Relaxed structures from a DFT study of InMe3 adsorbed on bare monoclinic HfO2(001)

They can include metastable forms and reference structures, such as a clean host or a free molecule. Learned potentials proposed many of the starting structures, and made any amorphous part.

A slab (C3H9Hf32InO64), relaxed in r2SCAN+rVV10 with the first 24 atoms held:
109
Lattice="10.179 0 0 0 10.3684 0 0 0 31" pbc="T T F"
O 4.043 3.686 5
O 9.132 3.686 5
O 4.043 8.87 5
O 9.132 8.87 5
O 1.29 1.035 5.263
O 6.38 1.035 5.263
O 1.29 6.219 5.263
O 6.38 6.219 5.263
Hf 2.806 4.949 5.895
Hf 7.896 4.949 5.895
Hf 2.806 10.133 5.895
Hf 7.896 10.133 5.895
Hf 0.106 2.399 6.099
Hf 5.196 2.399 6.099
Hf 0.106 7.583 6.099
Hf 5.196 7.583 6.099
O 1.55 3.67 6.667
O 6.64 3.67 6.667
O 1.55 8.854 6.667
O 6.64 8.854 6.667
O 3.633 1.3 6.998
O 8.723 1.3 6.998
O 3.633 6.484 6.998
O 8.723 6.484 6.998
O 3.922 3.967 7.604
O 9.019 3.967 7.586
O 3.926 9.149 7.59
O 9.014 9.153 7.591
O 0.872 1.607 7.983
O 5.963 1.601 7.989
O 0.871 6.79 7.99
O 5.956 6.791 7.997
Hf 2.455 2.822 8.479
Hf 7.558 2.814 8.466
Hf 2.465 8 8.475
Hf 7.551 8.003 8.469
Hf 4.744 0.233 8.812
Hf 9.834 0.243 8.814
Hf 4.745 5.422 8.826
Hf 9.831 5.423 8.816
O 1.234 4.194 9.291
O 6.331 4.191 9.274
O 1.235 9.373 9.28
O 6.318 9.361 9.293
O 3.199 1.317 9.722
O 8.288 1.325 9.723
O 3.186 6.493 9.731
O 8.274 6.508 9.731
O 3.587 3.866 10.234
O 8.696 3.87 10.19
O 3.584 9.024 10.205
O 8.665 9.047 10.202
O 0.478 1.027 10.63
O 5.541 0.985 10.653
O 0.443 6.196 10.652
O 5.528 6.163 10.684
Hf 7.136 4.94 11.107
Hf 2.051 4.995 11.122
Hf 7.121 10.122 11.119
Hf 2.058 10.151 11.098
Hf 4.337 2.374 11.465
Hf 9.442 2.395 11.454
Hf 4.294 7.531 11.509
Hf 9.375 7.554 11.463
O 5.979 3.516 11.893
O 0.883 3.587 11.95
O 0.775 8.812 11.915
O 5.892 8.762 11.959
O 7.958 1.234 12.327
O 2.852 1.257 12.339
O 7.912 6.398 12.357
O 2.761 6.469 12.354
O 8.317 3.878 12.89
O 3.136 9.117 12.877
O 8.223 9.07 12.919
O 3.221 3.917 13.024
O 0.157 1.541 13.262
O 5.23 1.532 13.29
O 0.092 6.729 13.282
O 5.168 6.714 13.355
Hf 1.568 8.01 13.742
Hf 6.793 2.711 13.761
Hf 1.594 2.819 13.842
Hf 6.629 7.983 13.847
Hf 3.959 0.248 14.028
Hf 9.109 0.212 14.006
Hf 9.02 5.448 14.052
Hf 4.068 5.293 14.243
O 5.763 4.187 14.569
O 0.388 4.178 14.664
O 0.426 9.345 14.671
O 5.447 9.35 14.694
O 7.886 1.441 14.936
O 2.707 1.475 14.941
O 2.777 6.895 14.924
O 7.805 6.735 14.952
H 3.589 3.373 15.845
C 3.597 4.338 16.382
H 10.164 6.972 16.695
H 4.528 4.303 16.953
H 0.264 5.236 16.998
In 2.632 6.521 17.029
H 2.772 4.157 17.09
H 4.822 8.083 17.129
C 0.52 6.247 17.317
C 4.374 7.436 17.885
H 5.096 6.669 18.165
H 0.204 6.396 18.348
H 4.133 8.031 18.764

A slab (C3H9Hf32InO64), relaxed in r2SCAN+rVV10 with the first 24 atoms held:
109
Lattice="10.179 0 0 0 10.3684 0 0 0 31" pbc="T T F"
O 4.043 3.686 5
O 9.132 3.686 5
O 4.043 8.87 5
O 9.132 8.87 5
O 1.29 1.035 5.263
O 6.38 1.035 5.263
O 1.29 6.219 5.263
O 6.38 6.219 5.263
Hf 2.806 4.949 5.895
Hf 7.896 4.949 5.895
Hf 2.806 10.133 5.895
Hf 7.896 10.133 5.895
Hf 0.106 2.399 6.099
Hf 5.196 2.399 6.099
Hf 0.106 7.583 6.099
Hf 5.196 7.583 6.099
O 1.55 3.67 6.667
O 6.64 3.67 6.667
O 1.55 8.854 6.667
O 6.64 8.854 6.667
O 3.633 1.3 6.998
O 8.723 1.3 6.998
O 3.633 6.484 6.998
O 8.723 6.484 6.998
O 3.927 3.964 7.59
O 9.014 3.969 7.591
O 3.922 9.152 7.604
O 9.019 9.151 7.586
O 0.871 1.605 7.99
O 5.957 1.607 7.996
O 0.872 6.79 7.983
O 5.963 6.785 7.989
Hf 2.466 2.816 8.475
Hf 7.551 2.819 8.468
Hf 2.456 8.006 8.479
Hf 7.558 7.998 8.466
Hf 4.745 0.238 8.825
Hf 9.832 0.239 8.816
Hf 4.745 5.417 8.812
Hf 9.834 5.427 8.814
O 1.235 4.188 9.28
O 6.319 4.177 9.293
O 1.233 9.376 9.292
O 6.331 9.375 9.274
O 3.186 1.308 9.731
O 8.274 1.324 9.73
O 3.199 6.501 9.721
O 8.289 6.509 9.723
O 3.585 3.839 10.204
O 8.666 3.863 10.202
O 3.587 9.05 10.233
O 8.696 9.054 10.19
O 0.479 6.211 10.631
O 0.444 1.012 10.652
O 5.529 0.979 10.682
O 5.541 6.17 10.653
Hf 7.122 4.938 11.119
Hf 2.059 4.966 11.098
Hf 7.136 10.124 11.106
Hf 2.051 10.179 11.122
Hf 4.295 2.347 11.509
Hf 9.376 2.37 11.463
Hf 4.336 7.558 11.465
Hf 9.443 7.58 11.455
O 0.776 3.628 11.916
O 5.978 8.702 11.893
O 5.893 3.579 11.96
O 0.881 8.775 11.954
O 2.853 6.439 12.337
O 7.96 6.418 12.327
O 7.914 1.213 12.357
O 2.765 1.282 12.354
O 3.137 3.931 12.874
O 8.224 3.886 12.92
O 8.317 9.06 12.889
O 3.22 9.097 13.02
O 0.093 1.545 13.282
O 0.158 6.728 13.264
O 5.229 6.718 13.291
O 5.172 1.531 13.353
Hf 1.571 2.823 13.744
Hf 6.628 2.803 13.849
Hf 6.795 7.893 13.761
Hf 1.59 8.009 13.847
Hf 9.017 0.265 14.049
Hf 3.956 5.434 14.025
Hf 9.112 5.396 14.006
Hf 4.072 0.105 14.236
O 5.768 9.372 14.569
O 0.429 4.161 14.672
O 5.445 4.17 14.691
O 0.384 9.368 14.672
O 2.787 1.713 14.922
O 7.886 6.623 14.936
O 2.702 6.657 14.939
O 7.806 1.552 14.955
H 3.587 8.543 15.824
C 3.58 9.508 16.36
H 0.109 1.926 16.872
H 0.352 0.169 17.035
In 2.749 1.373 17.034
H 2.719 9.348 17.026
H 4.487 9.454 16.968
H 5.421 1.763 17.175
C 0.649 1.147 17.415
H 4.605 3.275 17.598
C 4.598 2.195 17.747
H 0.388 1.223 18.469
H 4.756 1.981 18.804

A slab (C3H9Hf32InO64), relaxed in r2SCAN+rVV10 with the first 24 atoms held:
109
Lattice="10.179 0 0 0 10.3684 0 0 0 31" pbc="T T F"
O 4.043 3.686 5
O 9.132 3.686 5
O 4.043 8.87 5
O 9.132 8.87 5
O 1.29 1.035 5.263
O 6.38 1.035 5.263
O 1.29 6.219 5.263
O 6.38 6.219 5.263
Hf 2.806 4.949 5.895
Hf 7.896 4.949 5.895
Hf 2.806 10.133 5.895
Hf 7.896 10.133 5.895
Hf 0.106 2.399 6.099
Hf 5.196 2.399 6.099
Hf 0.106 7.583 6.099
Hf 5.196 7.583 6.099
O 1.55 3.67 6.667
O 6.64 3.67 6.667
O 1.55 8.854 6.667
O 6.64 8.854 6.667
O 3.633 1.3 6.998
O 8.723 1.3 6.998
O 3.633 6.484 6.998
O 8.723 6.484 6.998
O 3.93 3.966 7.583
O 9.012 3.968 7.602
O 3.925 9.151 7.591
O 9.015 9.15 7.595
O 0.873 1.6 7.99
O 5.964 1.601 7.98
O 0.869 6.788 7.993
O 5.964 6.785 7.987
Hf 2.469 2.814 8.465
Hf 7.548 2.816 8.475
Hf 2.462 8.001 8.469
Hf 7.554 7.999 8.477
Hf 4.746 0.24 8.813
Hf 9.834 0.236 8.818
Hf 4.745 5.42 8.813
Hf 9.832 5.424 8.825
O 1.234 4.184 9.279
O 6.321 4.181 9.293
O 1.227 9.361 9.295
O 6.32 9.363 9.288
O 3.199 1.321 9.721
O 8.287 1.318 9.723
O 3.194 6.507 9.723
O 8.277 6.498 9.738
O 3.602 3.866 10.179
O 8.677 3.864 10.227
O 3.578 9.047 10.2
O 8.674 9.029 10.213
O 5.568 1.023 10.626
O 0.454 0.995 10.66
O 0.451 6.179 10.669
O 5.546 6.194 10.651
Hf 2.046 4.942 11.102
Hf 7.136 4.964 11.123
Hf 2.033 10.121 11.118
Hf 7.143 10.148 11.108
Hf 4.347 2.39 11.449
Hf 9.421 2.381 11.474
Hf 9.395 7.537 11.501
Hf 4.306 7.559 11.458
O 0.855 3.559 11.921
O 5.866 8.822 11.936
O 5.956 3.576 11.952
O 0.808 8.76 11.958
O 2.854 1.24 12.328
O 7.943 1.25 12.342
O 2.829 6.41 12.341
O 7.905 6.411 12.375
O 3.213 3.876 12.848
O 3.137 9.073 12.916
O 8.222 9.098 12.896
O 8.274 3.905 13.01
O 0.135 1.548 13.298
O 5.247 1.526 13.255
O 0.098 6.709 13.344
O 5.202 6.731 13.27
Hf 1.703 2.717 13.751
Hf 1.57 7.962 13.844
Hf 6.629 8.04 13.81
Hf 6.696 2.788 13.855
Hf 4.002 0.224 14.014
Hf 9.071 0.226 14.027
Hf 3.949 5.431 14.01
Hf 8.963 5.463 14.173
O 5.425 4.141 14.641
O 0.719 4.202 14.646
O 0.407 9.351 14.674
O 5.458 9.368 14.709
O 7.789 1.412 14.938
O 2.79 1.482 14.939
O 2.751 6.699 14.945
O 7.796 6.891 14.926
H 7.294 4.576 15.681
C 8.248 4.339 16.193
H 8.254 3.255 16.342
H 10.175 7.268 16.361
In 0.387 4.562 16.777
H 1.713 2.229 17.201
H 8.011 4.811 17.155
C 0.476 6.683 17.151
H 1.504 7.017 17.265
H 10.175 2.023 17.589
C 0.856 2.685 17.698
H 10.095 6.879 18.067
H 1.08 2.799 18.758

A slab (C3H9Hf32InO64), relaxed in r2SCAN+rVV10 with the first 24 atoms held:
109
Lattice="10.179 0 0 0 10.3684 0 0 0 31" pbc="T T F"
O 4.043 3.686 5
O 9.132 3.686 5
O 4.043 8.87 5
O 9.132 8.87 5
O 1.29 1.035 5.263
O 6.38 1.035 5.263
O 1.29 6.219 5.263
O 6.38 6.219 5.263
Hf 2.806 4.949 5.895
Hf 7.896 4.949 5.895
Hf 2.806 10.133 5.895
Hf 7.896 10.133 5.895
Hf 0.106 2.399 6.099
Hf 5.196 2.399 6.099
Hf 0.106 7.583 6.099
Hf 5.196 7.583 6.099
O 1.55 3.67 6.667
O 6.64 3.67 6.667
O 1.55 8.854 6.667
O 6.64 8.854 6.667
O 3.633 1.3 6.998
O 8.723 1.3 6.998
O 3.633 6.484 6.998
O 8.723 6.484 6.998
O 3.93 3.966 7.583
O 9.012 3.968 7.602
O 3.925 9.151 7.591
O 9.015 9.151 7.595
O 0.873 1.6 7.99
O 5.964 1.601 7.98
O 0.869 6.788 7.993
O 5.964 6.785 7.987
Hf 2.469 2.814 8.465
Hf 7.548 2.816 8.475
Hf 2.462 8.002 8.469
Hf 7.554 8 8.477
Hf 4.746 0.24 8.814
Hf 9.834 0.236 8.818
Hf 4.745 5.42 8.813
Hf 9.832 5.424 8.825
O 1.234 4.184 9.279
O 6.321 4.182 9.293
O 1.227 9.361 9.295
O 6.321 9.363 9.288
O 3.199 1.322 9.721
O 8.287 1.318 9.723
O 3.194 6.507 9.724
O 8.277 6.499 9.738
O 3.602 3.866 10.179
O 8.677 3.865 10.228
O 3.578 9.048 10.2
O 8.674 9.03 10.213
O 5.569 1.024 10.626
O 0.454 0.995 10.66
O 0.451 6.18 10.669
O 5.546 6.194 10.651
Hf 2.047 4.943 11.102
Hf 7.136 4.965 11.124
Hf 2.033 10.121 11.118
Hf 7.143 10.149 11.108
Hf 4.347 2.39 11.449
Hf 9.421 2.382 11.475
Hf 9.395 7.537 11.501
Hf 4.306 7.56 11.458
O 0.856 3.56 11.921
O 5.866 8.823 11.935
O 5.957 3.576 11.952
O 0.808 8.76 11.957
O 2.854 1.24 12.328
O 7.944 1.252 12.342
O 2.829 6.411 12.341
O 7.904 6.412 12.375
O 3.215 3.877 12.848
O 3.137 9.074 12.916
O 8.222 9.099 12.896
O 8.274 3.906 13.011
O 5.247 1.527 13.255
O 0.135 1.55 13.298
O 0.098 6.711 13.345
O 5.202 6.732 13.27
Hf 1.704 2.718 13.752
Hf 1.57 7.962 13.844
Hf 6.628 8.041 13.81
Hf 6.697 2.788 13.854
Hf 4.002 0.225 14.014
Hf 9.071 0.227 14.027
Hf 3.95 5.431 14.01
Hf 8.962 5.465 14.174
O 5.428 4.143 14.642
O 0.724 4.206 14.645
O 0.408 9.353 14.672
O 5.458 9.369 14.709
O 7.79 1.413 14.938
O 2.79 1.484 14.94
O 2.752 6.698 14.946
O 7.794 6.891 14.926
H 7.302 4.569 15.688
C 8.261 4.34 16.196
H 8.276 3.256 16.344
H 10.159 7.292 16.337
In 0.401 4.591 16.772
C 0.461 6.716 17.131
H 1.762 2.284 17.216
H 8.023 4.809 17.16
H 1.485 7.062 17.251
H 0.052 2.058 17.623
C 0.903 2.734 17.716
H 10.072 6.909 18.043
H 1.134 2.867 18.771

The free adsorbate (C3H9In), relaxed in r2SCAN+rVV10:
13
C3H9In
In -0.012 0.013 0.004
C -2.121 0.512 0.091
H -2.29 1.572 -0.097
H -2.502 0.281 1.088
H -2.693 -0.076 -0.626
C 0.602 -2.015 -0.464
H -0.172 -2.737 -0.204
H 1.525 -2.278 0.053
H 0.788 -2.094 -1.538
C 1.508 1.514 0.376
H 2.156 1.61 -0.497
H 1.075 2.488 0.6
H 2.136 1.208 1.215
